Relaxed point defects in Ba4Nb2O9 (P63/m)

Each is one defect in a periodic cell, named by the atoms that it adds and removes. Nearby atoms may have rearranged, and its site needn't be the most stable one. Unless it was free, the lattice is the bulk crystal's, which may come from another functional.

One O vacancy (Ba24Nb12O53, charge +1, atomic moments summing to 0.9 μB), loosely relaxed in r2SCAN:
89
Lattice="9.1342 5.2736 0 0 10.5472 0 0 0 16.5455" pbc="T T T"
Ba 9.083 5.245 0.034
Ba 3.075 5.346 0.062
O 4.265 11.12 1.582
O 1.412 1.36 1.677
O 3.515 3.413 1.721
O 7.525 11.834 1.822
O 1.274 5.881 1.881
O 7.368 5.892 1.916
O 4.472 6.507 1.945
O 0.428 8.714 1.873
O 6.444 8.705 1.905
Ba 6.107 3.539 2.246
Ba 3.084 8.776 2.237
Ba 0.005 3.528 2.292
Nb 3.075 12.286 2.511
Nb 0.009 7.047 2.704
Nb 6.111 7.035 2.771
O 2.799 10.761 4.008
Ba 0.02 0.013 4.141
O 1.872 2.779 4.063
O 4.544 12.815 4.063
Ba 3.035 5.281 4.164
Ba 6.111 10.539 4.181
O 8.868 10.782 4.197
O 7.952 13.343 4.206
O 5.804 5.485 4.272
O 1.472 7.609 4.251
O 7.558 7.573 4.256
O 4.881 8.028 4.304
Nb 3.063 12.304 5.529
Nb 9.132 12.352 5.725
Nb 6.049 7.011 5.794
Ba 0.02 3.519 6.1
Ba 3.015 8.789 6.148
Ba 6.087 14.058 6.117
O 1.42 1.191 6.329
O 3.419 3.403 6.435
O 4.297 11.12 6.382
O 7.481 11.816 6.506
O 7.296 5.821 6.609
O 1.218 5.87 6.552
O 4.452 6.543 6.746
O 6.551 8.628 6.667
O 0.357 8.687 6.704
Ba 0.069 0.245 8.291
Ba 2.861 5.084 8.334
Ba 6.024 10.596 8.26
O 0.971 2.991 9.503
O 2.642 7.205 9.943
O 7.53 4.407 10.048
O 5.76 12.538 9.993
O 4.55 9.444 10.082
O 7.861 10.126 10.066
Ba 5.813 7.015 10.236
O 1.645 9.991 10.19
O 4.567 4.635 10.264
Ba 9.05 12.523 10.287
Ba 3.085 12.283 10.556
Nb 6.045 3.601 10.946
Nb 2.958 8.8 10.926
Nb 9.058 8.963 10.976
O 7.722 7.807 11.831
O 0.65 5.2 12.005
O 4.263 7.817 12.336
Ba 5.966 10.653 12.342
O 7.349 13.129 12.307
O 1.332 2.502 12.352
O 1.569 8.266 12.428
O 4.68 2.898 12.514
O 6.264 5.076 12.494
O 3.274 10.365 12.493
Ba 9.112 15.789 12.496
Ba 3.225 5.306 12.62
Nb 0.162 3.402 13.752
Nb 3.065 8.836 13.947
Nb 6.155 14.058 13.97
Ba 0.059 6.923 14.194
Ba 6.154 7.11 14.203
O 7.811 9.827 14.179
Ba 3.121 12.292 14.529
O 2.712 7.117 14.711
O 8.792 7.066 14.656
O 4.725 9.286 14.75
O 7.869 14.458 14.687
O 1.643 4.084 14.751
O 5.807 12.363 14.774
O 4.998 4.678 14.922
O 1.866 9.95 14.885
Ba 6.257 10.475 16.518

One Ba vacancy (Ba23Nb12O54, charge -2), relaxed in r2SCAN:
89
Lattice="9.1342 5.2736 0 0 10.5472 0 0 0 16.5455" pbc="T T T"
Ba 2.99 5.194 0.043
Ba 9.089 5.36 0.042
Ba 6.186 10.542 0.044
O 1.607 0.974 1.739
O 3.521 3.352 1.732
O 7.233 5.822 1.731
O 1.394 6.167 1.746
O 6.128 8.665 1.739
O 7.516 11.925 1.727
O 4.4 6.395 1.903
O 0.3 8.807 1.898
O 4.438 11.162 1.903
Ba 3.047 8.791 2.189
Ba 6.089 3.515 2.3
Nb 0.006 7.045 2.633
Nb 6.072 7.028 2.634
Nb 3.053 12.293 2.634
Ba 0.049 0.037 4.015
Ba 2.986 5.294 4.015
Ba 6.099 10.485 4.019
O 1.986 2.724 4.105
O 7.457 7.462 4.103
O 8.823 10.903 4.104
O 5.724 5.447 4.225
O 1.481 7.635 4.187
O 4.827 8.013 4.187
O 2.826 10.718 4.185
O 4.597 12.78 4.227
O 7.945 13.411 4.224
Ba 0 3.513 5.67
Nb 6.047 6.998 5.66
Nb 3.095 12.281 5.661
Nb 9.127 12.356 5.659
Ba 3.042 8.786 6.049
Ba 6.089 3.515 6.101
O 1.378 1.334 6.421
O 1.196 5.796 6.421
O 6.561 8.681 6.427
O 3.489 3.369 6.567
O 7.268 5.837 6.561
O 4.446 6.624 6.631
O 0.471 8.651 6.639
O 4.217 11.079 6.632
O 7.509 11.878 6.556
Ba 0.032 0.082 8.221
Ba 2.957 5.26 8.221
Ba 6.145 10.479 8.221
O 5.723 12.397 10.043
O 7.717 14.587 10.048
O 1.656 3.952 10.063
O 4.821 4.669 10.051
O 2.648 7.128 10.082
O 8.678 7.143 10.057
O 4.685 9.282 10.085
O 1.796 9.967 10.088
O 7.927 10.012 10.066
Ba 6.06 7.01 10.438
Ba 3.078 12.294 10.438
Ba 9.128 12.344 10.437
Nb 6.088 3.518 10.88
Nb 3.044 8.792 10.916
Nb 9.133 8.792 10.883
O 1.188 2.477 12.378
O 4.609 2.974 12.392
O 0.306 5.071 12.379
O 6.359 5.072 12.392
Ba 3.047 5.267 12.398
Ba 9.124 5.281 12.399
O 4.241 7.77 12.42
O 1.559 8.263 12.42
O 7.636 8.28 12.378
O 3.33 10.342 12.419
Ba 6.095 10.557 12.399
O 7.297 13.056 12.392
Nb 6.088 3.518 13.906
Nb 3.043 8.792 13.934
Nb 9.133 8.791 13.878
Ba 0.012 7.043 14.347
Ba 6.072 7.041 14.345
Ba 3.046 12.29 14.345
O 1.654 3.985 14.684
O 4.85 4.7 14.734
O 8.708 7.126 14.687
O 7.899 9.99 14.682
O 5.682 12.405 14.74
O 7.73 14.544 14.736
O 2.657 7.128 14.769
O 4.68 9.293 14.763
O 1.791 9.96 14.76

One Ba vacancy (Ba23Nb12O54, charge -1, atomic moments summing to 0.8 μB), loosely relaxed in r2SCAN:
89
Lattice="9.1342 5.2736 0 0 10.5472 0 0 0 16.5455" pbc="T T T"
Ba 2.985 5.191 0.014
Ba 9.089 5.364 0.017
Ba 6.189 10.538 0.016
O 3.512 3.358 1.74
O 7.24 5.832 1.741
O 7.516 11.912 1.736
O 1.604 0.953 1.757
O 1.416 6.182 1.762
O 6.108 8.678 1.758
O 4.4 6.377 1.917
O 0.285 8.812 1.916
O 4.451 11.175 1.917
Ba 6.094 3.517 2.242
Ba 3.05 8.79 2.154
Nb 0.005 7.042 2.621
Nb 6.064 7.029 2.623
Nb 3.052 12.292 2.619
Ba 0.039 0.06 4.008
Ba 2.968 5.283 4.008
Ba 6.11 10.472 4.015
O 1.993 2.714 4.108
O 7.446 7.461 4.109
O 8.842 10.909 4.107
O 5.757 5.436 4.219
O 1.467 7.661 4.185
O 4.814 7.988 4.19
O 2.865 10.72 4.187
O 4.591 12.801 4.22
O 7.943 13.401 4.221
Nb 6.045 7.009 5.678
Ba 9.132 8.792 5.71
Nb 3.081 12.283 5.682
Nb 9.126 12.348 5.678
Ba 6.093 3.519 6.145
Ba 3.049 8.786 6.083
O 1.371 1.32 6.415
O 1.219 5.805 6.407
O 6.547 8.694 6.42
O 3.478 3.386 6.54
O 7.285 5.845 6.537
O 7.503 11.859 6.535
O 4.447 6.603 6.621
O 0.458 8.657 6.623
O 4.231 11.096 6.619
Ba 0.025 0.075 8.25
Ba 2.961 5.259 8.251
Ba 6.14 10.485 8.252
O 4.824 4.669 10.046
O 8.672 7.145 10.049
O 5.719 12.4 10.038
O 7.715 14.582 10.042
O 1.656 3.945 10.056
O 2.647 7.129 10.079
O 4.682 9.28 10.082
O 1.798 9.965 10.086
O 7.932 10.015 10.058
Ba 6.058 7.01 10.457
Ba 3.076 12.292 10.457
Ba 9.129 12.344 10.457
Nb 6.087 3.518 10.883
Nb 3.043 8.791 10.92
Nb 9.132 8.791 10.88
O 1.186 2.478 12.373
O 4.611 2.973 12.392
O 0.305 5.068 12.374
O 6.357 5.069 12.392
Ba 3.046 5.266 12.399
Ba 9.123 5.28 12.4
O 4.239 7.772 12.422
O 1.561 8.263 12.422
O 7.637 8.28 12.373
O 3.329 10.339 12.421
Ba 6.095 10.556 12.4
O 7.295 13.057 12.391
Nb 6.088 3.518 13.906
Nb 3.043 8.792 13.936
Nb 9.133 8.79 13.872
Ba 0.012 7.043 14.332
Ba 6.072 7.04 14.33
Ba 3.046 12.29 14.33
O 1.655 3.984 14.678
O 4.852 4.7 14.739
O 8.708 7.125 14.681
O 7.899 9.99 14.676
O 5.681 12.406 14.743
O 7.729 14.542 14.741
O 2.655 7.13 14.775
O 4.678 9.29 14.77
O 1.792 9.96 14.766

One Nb vacancy (Ba24Nb11O54, charge -5), relaxed in r2SCAN:
89
Lattice="9.1342 5.2736 0 0 10.5472 0 0 0 16.5455" pbc="T T T"
Ba 9.13 8.783 1.53
O 4.473 6.546 1.578
O 0.386 8.658 1.56
O 4.279 11.154 1.596
O 3.424 3.437 1.74
O 7.353 5.863 1.739
O 7.484 11.793 1.739
O 1.411 1.168 1.869
O 1.317 5.892 1.874
O 6.401 8.739 1.865
Ba 6.089 3.515 1.997
Ba 3.043 8.795 2.111
Nb 9.118 12.345 2.548
Nb 6.056 6.997 2.551
Nb 3.087 12.299 2.557
O 5.732 5.462 3.988
Ba 6.11 10.512 4.049
O 4.578 12.789 3.995
O 7.947 13.398 3.983
Ba 0.016 0.043 4.059
O 1.883 2.739 4.103
Ba 2.997 5.271 4.053
O 7.516 7.548 4.101
O 1.482 7.62 4.066
O 4.838 8.028 4.072
O 2.805 10.727 4.082
O 8.857 10.814 4.106
Nb 0.05 7.026 5.579
Nb 6.069 7.092 5.582
Nb 3.002 12.264 5.589
Ba 6.084 3.52 5.851
Ba 9.133 8.797 5.935
Ba 3.039 8.792 6.161
O 3.471 3.406 6.332
O 7.295 5.839 6.325
O 0.4 8.735 6.349
O 7.49 11.868 6.332
O 4.418 6.542 6.36
O 4.304 11.112 6.367
O 1.4 1.256 6.487
O 1.259 5.88 6.482
O 6.467 8.708 6.486
Ba 3.488 5.055 8.392
Ba 6.07 11.023 8.389
Ba 8.721 15.56 8.387
O 5.818 5.119 9.657
O 4.857 13.016 9.653
O 7.64 13.512 9.675
O 1.713 9.771 9.824
O 2.901 7.115 9.893
O 4.592 9.477 9.889
O 2.036 4.378 10.286
O 8.869 6.586 10.3
O 7.382 10.11 10.288
Ba 2.2 1.958 10.696
Ba 0.254 6.195 10.703
Ba 6.691 7.658 10.714
Nb 3.047 8.799 10.704
Nb 6.097 14.064 10.653
O 4.699 2.884 12.295
O 6.241 5.043 12.303
Ba 3.312 5.429 12.292
O 4.382 7.981 12.342
O 1.678 8.051 12.313
O 3.083 10.347 12.307
Ba 5.831 10.699 12.294
O 7.335 13.169 12.311
Ba 9.132 15.512 12.302
O 0.865 2.064 13.314
O 0.828 4.997 13.319
O 7.434 8.77 13.326
Nb 6.086 3.515 13.769
Nb 3.049 8.789 13.767
Nb 0 3.517 14.346
Ba 5.922 6.95 14.477
Ba 0.024 7.218 14.472
Ba 3.191 12.198 14.464
O 4.571 4.306 14.671
O 7.523 4.432 14.68
O 2.999 7.109 14.693
O 4.507 9.623 14.695
O 1.595 9.669 14.67
O 6.148 12.361 14.681
O 1.459 2.933 15.761
O 7.903 7.813 15.763
O 8.907 10.346 15.763
Ba 6.371 10.323 16.35
Ba 0.057 0.354 16.35
Ba 2.705 5.141 16.353

One Nb vacancy (Ba24Nb11O54, charge -4, atomic moments summing to 0.8 μB), loosely relaxed in r2SCAN:
89
Lattice="9.1342 5.2736 0 0 10.5472 0 0 0 16.5455" pbc="T T T"
O 4.476 6.54 1.573
O 0.38 8.658 1.553
Ba 9.132 8.785 1.587
O 4.284 11.157 1.589
O 3.421 3.437 1.748
O 7.358 5.868 1.75
O 7.486 11.787 1.754
O 1.416 1.167 1.876
O 1.318 5.896 1.884
O 6.4 8.736 1.873
Ba 6.089 3.516 2.008
Ba 3.043 8.795 2.116
Nb 6.052 6.994 2.558
Nb 3.095 12.295 2.562
Nb 9.118 12.352 2.556
O 5.742 5.465 3.997
Ba 6.115 10.515 4.048
O 4.576 12.795 4.001
O 7.946 13.392 3.992
Ba 0.014 0.045 4.061
O 1.872 2.733 4.111
Ba 3 5.268 4.054
O 1.479 7.625 4.075
O 7.517 7.564 4.111
O 4.837 8.024 4.079
O 2.813 10.729 4.089
O 8.872 10.806 4.117
Nb 0.053 7.017 5.586
Nb 6.078 7.1 5.587
Nb 2.995 12.269 5.59
Ba 0 3.522 5.949
Ba 6.09 3.526 5.856
Ba 3.038 8.791 6.127
O 3.463 3.412 6.334
O 7.308 5.853 6.333
O 7.491 11.853 6.339
O 4.426 6.537 6.362
O 0.393 8.73 6.355
O 4.31 11.122 6.372
O 1.406 1.245 6.507
O 1.268 5.887 6.505
O 6.456 8.718 6.506
Ba 3.453 5.089 8.344
Ba 6.043 10.984 8.33
Ba 8.768 15.572 8.361
O 5.807 5.101 9.611
O 4.833 12.997 9.62
O 7.626 13.483 9.632
O 2.849 7.114 9.915
O 4.662 9.42 9.922
O 1.759 9.816 9.858
O 7.45 10.031 10.245
O 1.971 4.407 10.266
O 8.87 6.612 10.28
Nb 6.084 14.047 10.616
Ba 2.232 1.975 10.702
Ba 0.24 6.337 10.708
Ba 6.609 7.517 10.72
Nb 3.07 8.802 10.728
O 4.681 2.897 12.261
O 6.259 5.031 12.257
Ba 3.276 5.421 12.342
O 4.364 7.953 12.348
O 1.673 8.084 12.307
Ba 0.012 10.277 12.329
O 3.123 10.351 12.306
O 7.321 13.135 12.271
Ba 5.849 10.66 12.351
O 0.894 2.088 13.29
O 0.79 5.029 13.289
O 7.435 8.735 13.29
Nb 6.086 14.057 13.736
Nb 3.049 8.795 13.785
Nb 9.132 8.8 14.345
Ba 5.921 6.94 14.512
Ba 0.017 7.233 14.513
Ba 3.195 12.21 14.5
O 4.58 4.316 14.641
O 7.526 4.422 14.645
O 2.984 7.111 14.693
O 4.523 9.611 14.692
O 1.604 9.69 14.671
O 6.137 12.358 14.65
O 1.454 2.941 15.749
O 7.9 7.824 15.747
O 8.906 10.352 15.75
Ba 0.051 0.363 16.368
Ba 2.703 5.141 16.376
Ba 6.377 10.325 16.376

One interstitial O atom (Ba24Nb12O55, charge -2), loosely relaxed in r2SCAN:
91
Lattice="9.1342 5.2736 0 0 10.5472 0 0 0 16.5455" pbc="T T T"
Ba 3.075 5.251 0.051
Ba 5.965 10.549 0.072
Ba 0.211 10.587 0.079
O 2.994 11.053 0.47
O 7.816 12.001 1.402
O 6.586 8.538 1.637
O 3.279 3.318 1.771
O 7.391 5.696 1.845
O 1.47 6.033 1.936
O 4.586 6.379 1.855
O 0.641 8.818 1.92
O 1.071 1.417 2.076
Nb 3.033 12.011 2.149
Ba 3.212 8.628 2.18
O 4.951 11.524 2.161
Ba 0.088 3.678 2.311
Ba 5.99 13.97 2.304
Nb 6.256 6.956 2.642
Nb 0.048 7.156 2.618
O 2.883 10.856 3.832
Ba 3.114 5.285 4.131
O 7.6 7.591 4.135
O 4.932 8.056 4.124
Ba 0.092 10.581 4.111
O 8.852 10.841 4.097
O 7.983 13.331 4.063
O 5.883 5.514 4.253
O 1.542 7.595 4.283
Ba 6.075 10.601 4.288
O 4.62 13.167 4.428
O 1.844 3.003 4.459
Nb 3.143 1.916 5.566
Nb 0.039 6.954 5.651
Nb 6.028 7.088 5.663
Ba 2.966 8.92 6.057
Ba 6.193 3.596 6.193
Ba 9.133 8.622 6.193
O 4.331 11.053 6.297
O 1.517 1.048 6.359
O 7.469 11.826 6.44
O 4.389 6.623 6.51
O 6.462 8.753 6.486
O 1.156 5.723 6.559
O 7.311 6.024 6.621
O 0.327 8.599 6.593
O 3.541 3.176 6.941
Ba 0.075 10.566 8.242
Ba 6.012 10.623 8.234
Ba 3.049 5.293 8.286
O 2.635 7.238 9.937
O 8.751 7.211 9.988
O 1.913 10.082 10.015
O 1.617 4.115 10.146
O 4.86 4.692 10.109
O 4.765 9.259 10.09
O 7.87 10.016 10.098
O 5.707 12.414 10.123
O 7.75 14.562 10.066
Ba 3.051 1.864 10.528
Ba 0.03 7.034 10.486
Ba 6.111 7.021 10.474
Nb 3.072 8.84 10.861
Nb 9.099 8.824 10.929
Nb 6.127 14.08 10.943
O 1.586 8.227 12.305
O 1.188 2.518 12.41
O 6.405 5.084 12.433
O 4.234 7.726 12.388
O 7.649 8.263 12.401
O 3.36 10.325 12.396
Ba 6.098 10.565 12.415
O 7.321 13.072 12.44
O 4.637 3.014 12.452
O 0.267 5.081 12.487
Ba 3.038 5.254 12.47
Ba 0.025 10.54 12.46
Nb 0.041 3.51 13.95
Nb 3.027 8.701 13.862
Nb 6.093 3.547 13.956
Ba 6.149 7.058 14.381
Ba 9.06 12.315 14.441
Ba 3.06 12.159 14.491
O 1.675 9.828 14.564
O 2.593 7.055 14.723
O 8.774 7.088 14.721
O 4.627 9.23 14.746
O 1.673 3.939 14.816
O 4.867 4.742 14.781
O 7.896 9.904 14.811
O 5.733 12.413 14.774
O 7.722 14.598 14.79

One interstitial O atom (Ba24Nb12O55, charge -1, atomic moments summing to 0.9 μB), loosely relaxed in r2SCAN:
91
Lattice="9.1342 5.2736 0 0 10.5472 0 0 0 16.5455" pbc="T T T"
Ba 3.067 5.289 0.036
Ba 6.037 10.554 0.024
Ba 0.177 10.593 0.068
O 3.101 11.176 0.745
O 7.735 11.919 1.547
O 6.477 8.598 1.692
O 7.322 5.732 1.769
O 3.353 3.448 1.851
O 1.39 5.951 1.899
O 4.492 6.472 1.853
O 0.608 8.787 1.876
O 1.095 1.462 2.035
O 4.751 11.41 2.097
Ba 3.23 8.807 2.172
Ba 9.09 8.962 2.187
Ba 6.037 13.948 2.206
Nb 2.955 1.711 2.531
Nb 6.172 6.956 2.624
Nb 0.077 7.135 2.633
O 2.8 10.774 3.999
Ba 0.029 0.03 4.105
Ba 3.085 5.273 4.075
O 7.582 7.578 4.09
O 8.868 10.785 4.128
O 7.961 13.317 4.071
O 1.911 2.812 4.197
O 5.836 5.495 4.181
O 1.514 7.56 4.246
O 4.925 8.057 4.159
O 4.532 12.924 4.194
Ba 6.11 10.558 4.261
Nb 3.126 1.809 5.604
Nb 6.063 7.076 5.649
Nb 0.024 6.975 5.658
Ba 0.035 3.429 6.029
Ba 6.163 3.569 6.047
Ba 2.994 8.832 6.051
O 1.479 1.194 6.417
O 4.335 11.065 6.373
O 7.456 11.831 6.43
O 7.347 5.93 6.494
O 4.453 6.618 6.543
O 0.353 8.636 6.547
O 6.541 8.727 6.475
O 1.165 5.771 6.572
O 3.545 3.326 6.659
Ba 0.034 0.027 8.261
Ba 3.063 5.271 8.296
Ba 6.092 10.579 8.271
O 2.662 7.197 9.987
O 1.897 10.042 10.013
O 1.632 4.069 10.139
O 4.863 4.682 10.12
O 8.744 7.175 10.053
O 4.758 9.262 10.09
O 7.889 10.003 10.13
O 5.704 12.401 10.118
O 7.749 14.546 10.064
Ba 0.045 7.033 10.503
Ba 6.106 7.017 10.515
Ba 3.058 1.824 10.567
Nb 3.076 8.828 10.873
Nb 6.13 14.063 10.943
Nb 9.123 8.806 10.951
O 1.592 8.251 12.341
O 1.206 2.509 12.437
O 6.41 5.077 12.44
O 4.251 7.747 12.408
O 7.666 8.27 12.442
O 3.365 10.332 12.401
Ba 6.109 10.564 12.417
O 7.33 13.068 12.438
O 4.648 3.002 12.469
O 0.296 5.074 12.493
Ba 3.062 5.258 12.466
Ba 0.035 10.55 12.47
Nb 3.05 8.738 13.877
Nb 0.058 3.514 13.966
Nb 6.113 3.555 13.957
Ba 6.147 7.058 14.384
Ba 9.099 12.327 14.399
Ba 3.097 12.205 14.501
O 1.739 9.888 14.633
O 2.619 7.088 14.728
O 1.7 3.933 14.821
O 4.886 4.734 14.801
O 8.772 7.108 14.762
O 4.657 9.261 14.759
O 7.949 9.934 14.848
O 5.755 12.425 14.79
O 7.748 14.599 14.793

One interstitial Ba atom (Ba25Nb12O54, charge +2), loosely relaxed in r2SCAN:
91
Lattice="9.1342 5.2736 0 0 10.5472 0 0 0 16.5455" pbc="T T T"
O 7.304 5.81 1.746
O 4.43 6.575 1.743
O 6.529 8.68 1.734
O 1.217 5.825 1.754
O 0.433 8.68 1.758
O 7.482 11.848 1.756
O 1.507 1.191 1.941
O 3.326 3.357 1.936
O 4.294 11.248 1.94
Ba 0.024 3.497 2.249
Ba 3.042 8.811 2.261
Ba 6.061 14.04 2.263
Nb 6.089 7.025 2.569
Nb 9.133 12.298 2.584
Nb 3.043 12.298 3.03
Ba 3.037 5.342 4.114
O 5.827 5.475 4.079
O 1.477 7.566 4.095
O 7.56 7.578 4.073
O 4.876 8.025 4.075
Ba 6.157 10.508 4.112
O 8.863 10.749 4.09
O 7.927 13.308 4.095
Ba 9.07 15.771 4.112
O 1.856 2.769 4.405
O 2.759 10.762 4.409
O 4.52 12.821 4.405
Nb -0.001 7.027 5.591
Nb 6.085 7.025 5.568
Nb 3.046 12.301 5.973
Ba 6.152 3.568 6.143
Ba 3.062 8.705 6.143
Ba 9.052 8.807 6.127
O 1.259 5.858 6.417
O 7.412 5.934 6.386
O 4.477 6.432 6.392
O 0.377 8.7 6.423
O 6.376 8.717 6.387
O 7.492 11.788 6.415
O 1.436 1.542 6.942
O 3.663 3.259 6.937
O 4.039 11.018 6.945
Ba 3.022 5.416 8.285
Ba 6.234 10.479 8.283
Ba 9.01 15.734 8.285
Ba 3.049 12.297 9.44
O 4.976 4.733 9.895
O 8.664 7.196 9.938
O 4.656 9.165 9.911
O 1.645 3.964 10.005
O 1.835 9.975 9.973
O 5.671 12.425 9.962
O 2.589 7.074 10.182
O 7.875 10.023 10.198
O 7.812 14.518 10.187
Ba 6.094 7.038 10.532
Ba 9.133 12.296 10.577
Nb 6.07 3.519 10.843
Nb 0.018 3.493 10.875
Nb 3.054 8.807 10.85
O 0.977 2.446 12.322
O 4.679 3.186 12.276
O 3.456 10.178 12.289
O 6.415 5.074 12.422
Ba 9.037 5.243 12.352
Ba 3.071 5.372 12.351
O 4.231 7.732 12.426
O 7.616 8.296 12.449
Ba 6.152 10.476 12.358
O 0.381 5.024 12.492
O 1.545 8.354 12.478
O 7.209 12.977 12.48
Ba 3.05 1.764 13.291
Nb 0.01 3.461 13.943
Nb 6.037 3.524 13.913
Nb 3.073 8.832 13.92
Ba 6.077 7.027 14.337
Ba 9.132 12.307 14.311
O 4.814 4.753 14.709
O 4.748 9.265 14.724
O 8.663 7.083 14.76
O 2.583 7.234 14.828
O 8.022 9.981 14.84
O 2.055 10.211 14.836
O 5.351 12.504 14.84
O 7.664 14.45 14.819
O 1.718 3.637 14.86
Ba 3.04 12.292 16.369
Ba 3.019 5.376 16.502
Ba 6.191 10.512 16.506
Ba 9.048 15.737 16.508

One interstitial Ba atom (Ba25Nb12O54, charge +1, atomic moments summing to 0.9 μB), loosely relaxed in r2SCAN:
91
Lattice="9.1342 5.2736 0 0 10.5472 0 0 0 16.5455" pbc="T T T"
O 7.282 5.793 1.749
O 4.427 6.606 1.743
O 6.557 8.67 1.737
O 1.216 5.828 1.758
O 0.431 8.677 1.759
O 7.486 11.847 1.759
O 1.469 1.176 1.957
O 3.333 3.399 1.954
O 4.327 11.223 1.956
Ba 0.054 3.485 2.274
Ba 3.038 8.843 2.286
Ba 6.036 14.02 2.287
Nb 6.089 7.026 2.575
Nb 9.133 12.298 2.594
Nb 3.043 12.299 3.087
Ba 3.033 5.34 4.114
O 5.813 5.48 4.085
O 1.475 7.556 4.105
O 7.561 7.565 4.081
O 4.886 8.032 4.082
Ba 6.157 10.512 4.113
O 8.855 10.755 4.1
O 7.937 13.312 4.104
Ba 9.072 15.771 4.113
O 1.788 2.828 4.387
O 2.74 10.673 4.391
O 4.606 12.846 4.389
Nb -0.001 7.027 5.598
Nb 6.084 7.024 5.57
Nb 3.044 12.301 5.848
Ba 9.07 8.792 6.14
Ba 6.127 3.557 6.155
Ba 3.066 8.731 6.158
O 1.249 5.853 6.432
O 7.396 5.92 6.396
O 4.472 6.45 6.401
O 0.386 8.694 6.439
O 6.392 8.71 6.398
O 7.492 11.798 6.429
O 1.448 1.498 6.904
O 3.618 3.268 6.9
O 4.067 11.052 6.91
Ba 3.028 5.412 8.27
Ba 6.228 10.476 8.268
Ba 9.008 15.74 8.27
Ba 3.049 12.297 9.308
O 4.963 4.733 9.908
O 4.662 9.175 9.924
O 1.645 3.962 9.996
O 8.67 7.183 9.955
O 1.835 9.974 9.962
O 5.671 12.426 9.951
O 2.594 7.082 10.173
O 7.881 10.012 10.187
O 7.801 14.517 10.177
Ba 6.094 7.039 10.526
Ba 9.132 12.295 10.559
Nb 6.063 3.511 10.845
Nb 0.028 3.49 10.878
Nb 3.051 8.817 10.852
O 0.986 2.455 12.341
O 4.682 3.172 12.292
Ba 9.048 5.25 12.335
Ba 3.075 5.359 12.335
O 3.443 10.183 12.305
Ba 6.14 10.482 12.344
O 6.416 5.076 12.412
O 4.232 7.731 12.416
O 7.614 8.297 12.442
O 0.381 5.029 12.476
O 1.541 8.35 12.463
O 7.216 12.976 12.463
Ba 3.051 1.764 13.348
Nb 0.008 3.467 13.945
Nb 6.044 3.521 13.913
Nb 3.07 8.829 13.919
Ba 0 7.036 14.303
Ba 6.076 7.025 14.321
O 4.825 4.748 14.717
O 4.741 9.257 14.728
O 8.656 7.099 14.774
O 2.588 7.211 14.801
O 8.001 9.994 14.812
O 2.042 10.189 14.837
O 5.382 12.501 14.839
O 7.684 14.466 14.79
O 1.704 3.661 14.862
Ba 3.029 5.371 16.524
Ba 6.181 10.505 16.528
Ba 3.041 12.292 16.512
Ba 9.048 15.749 16.53

O in place of one Ba atom (Ba23Nb12O55, charge -2), loosely relaxed in r2SCAN:
90
Lattice="9.1342 5.2736 0 0 10.5472 0 0 0 16.5455" pbc="T T T"
Ba 3.232 5.422 0.034
O 5.844 5.775 0.912
Ba 2.414 9.202 1.214
O 7.242 5.937 1.396
O 1.111 5.776 1.608
O 6.47 8.61 1.652
O 3.428 3.455 1.807
O 9.076 13.875 1.791
O 1.429 1.18 1.859
O 4.298 11.174 1.897
O 7.379 11.592 1.853
O 3.885 7.124 1.997
Ba 9.053 8.629 2.074
Ba 6.21 13.992 2.127
Nb 5.7 7.122 2.549
Nb 9.067 12.153 2.585
Nb 3.023 1.796 2.684
O 5.752 5.505 3.816
Ba 2.956 5.266 4.049
O 1.311 7.528 4.036
Ba 6.045 10.579 3.989
O 7.608 7.463 4.088
O 8.804 10.683 4.121
Ba 9.13 15.715 4.073
O 1.834 2.809 4.151
O 5.059 8.126 4.175
O 2.711 10.78 4.198
O 4.479 12.82 4.248
O 7.788 13.211 4.242
Nb 6.246 6.938 5.544
Nb 9.068 12.304 5.629
Ba 3.053 8.668 5.75
Nb 2.988 12.232 5.702
Ba 0.036 3.564 6.026
Ba 5.997 13.956 6.144
O 4.53 6.36 6.227
O 7.381 5.601 6.286
O 1.287 1.295 6.45
O 1.292 5.877 6.375
O 0.456 8.646 6.484
O 3.377 3.314 6.64
O 4.128 10.995 6.611
O 7.53 11.735 6.622
O 6.612 8.417 6.666
Ba 3.096 5.404 8.207
Ba 6.028 10.378 8.302
Ba 0.031 10.545 8.257
O 5.676 12.526 9.764
O 1.636 3.991 9.874
O 4.972 4.85 9.943
O 7.8 14.493 9.96
O 8.723 7.115 10.095
O 7.857 9.912 10.131
O 2.603 7.188 10.17
O 4.591 9.434 10.336
O 1.719 10.001 10.332
Ba 3.127 12.248 10.431
Ba 9.1 12.265 10.442
Nb 6.119 3.553 10.748
Ba 6.095 7.143 10.76
Nb 0.094 3.501 10.877
Nb 2.967 8.78 11.159
O 4.68 2.989 12.23
O 1.393 2.629 12.285
O 6.459 5.03 12.291
O 0.318 5.121 12.343
O 7.322 13.004 12.26
Ba 0.034 0.093 12.399
Ba 3.122 5.235 12.355
O 4.145 7.703 12.503
O 7.857 8.229 12.512
Ba 6.232 10.504 12.503
O 1.625 8.411 12.725
O 3.433 10.346 12.747
Nb 6.187 14.062 13.767
Nb 0.139 3.637 13.911
Nb 3.42 8.835 14.193
Ba 3.079 1.966 14.38
Ba 0.058 7.095 14.46
O 1.766 4.402 14.599
O 4.883 4.603 14.628
O 5.862 12.364 14.607
O 7.792 14.655 14.592
O 0.243 1.936 14.745
O 5.217 8.604 14.722
O 8.005 9.913 14.888
Ba 6.854 6.63 15.184
O 2.45 7.61 15.323
O 3.212 10.256 15.492
Ba 5.874 10.484 16.466
